Relaxed structures: In0.5Al0.5As/In0.5625Ga0.4375As on InP(001)

Each layer is strained to the substrate's lattice, and an alloy is one quasirandom cell.

A superlattice of the two layers (Al12As48Ga11In25), relaxed in r2SCAN:
96
Lattice="8.3226 0 0 0 8.3226 0 0 0 35.2682" pbc="T T T"
Al 8.286 4.19 0.647
Al 4.19 4.188 0.659
Al 4.193 8.29 0.675
In 8.284 8.285 0.656
As 2.076 4.161 1.941
As 2.183 0.002 2.061
As 6.239 4.274 2.057
As 6.13 8.215 2.176
In 2.118 2.12 3.588
In 6.208 2.118 3.586
In 2.116 6.204 3.586
Al 6.209 6.207 3.586
As 8.216 6.237 4.989
As 0.001 2.077 5.106
As 4.274 6.125 5.104
As 4.163 2.186 5.221
Al 4.193 4.192 6.624
In 8.284 4.194 6.624
In 4.196 8.284 6.621
In 8.282 8.281 6.623
As 2.185 4.275 8.037
As 6.128 4.163 8.151
As 2.078 8.214 8.15
As 6.239 0 8.265
In 2.115 2.116 9.55
Al 2.112 6.209 9.544
Al 6.209 2.113 9.557
Al 6.211 6.211 9.551
As -0.001 6.128 10.853
As 8.215 2.186 10.964
As 4.162 6.237 10.96
As 4.273 2.081 11.071
Al 4.19 4.191 12.374
Al 8.29 4.192 12.369
Al 4.191 8.289 12.373
In 8.285 8.286 12.377
As 2.08 4.164 13.662
As 2.191 0.003 13.77
As 6.238 4.272 13.776
As 6.12 8.216 13.884
In 2.126 2.118 15.302
In 6.204 2.114 15.302
In 2.123 6.21 15.302
Al 6.207 6.21 15.299
As 8.217 6.255 16.691
As 0.005 2.06 16.81
As 4.276 6.141 16.827
As 4.165 2.185 16.945
Ga 4.203 4.202 18.344
In 8.292 4.196 18.293
In 4.197 8.289 18.361
In 8.283 8.279 18.354
As 2.167 4.265 19.727
As 6.167 4.165 19.839
As 2.077 8.216 19.888
As 6.242 0.006 19.999
In 2.093 2.135 21.269
Ga 6.229 2.141 21.288
Ga 2.095 6.182 21.253
Ga 6.229 6.192 21.269
As 0.001 6.139 22.616
As 4.161 6.15 22.636
As 4.266 2.178 22.748
As 8.219 2.185 22.727
Ga 4.196 4.202 24.139
Ga 8.289 4.2 24.134
In 4.197 8.288 24.155
In 8.283 8.287 24.155
As 2.082 4.169 25.45
As 6.242 4.267 25.566
As 2.088 0.01 25.661
As 6.229 8.22 25.776
In 6.228 2.142 27.141
In 2.103 2.155 27.135
In 2.1 6.185 27.13
Ga 6.231 6.181 27.131
As 4.272 6.132 28.631
As 8.219 6.209 28.558
As 0.006 2.096 28.678
As 4.164 2.196 28.752
Ga 4.203 4.202 30.166
In 8.29 4.193 30.207
In 4.198 8.288 30.154
In 8.281 8.276 30.165
As 2.199 4.268 31.595
As 6.129 4.165 31.706
As 2.083 8.212 31.686
As 6.235 0.003 31.798
In 2.119 2.106 33.098
Ga 6.197 2.111 33.117
Ga 2.123 6.21 33.093
Ga 6.202 6.217 33.107
As 0.001 6.131 34.408
As 8.217 2.183 34.512
As 4.161 6.242 34.532
As 4.263 2.074 34.635
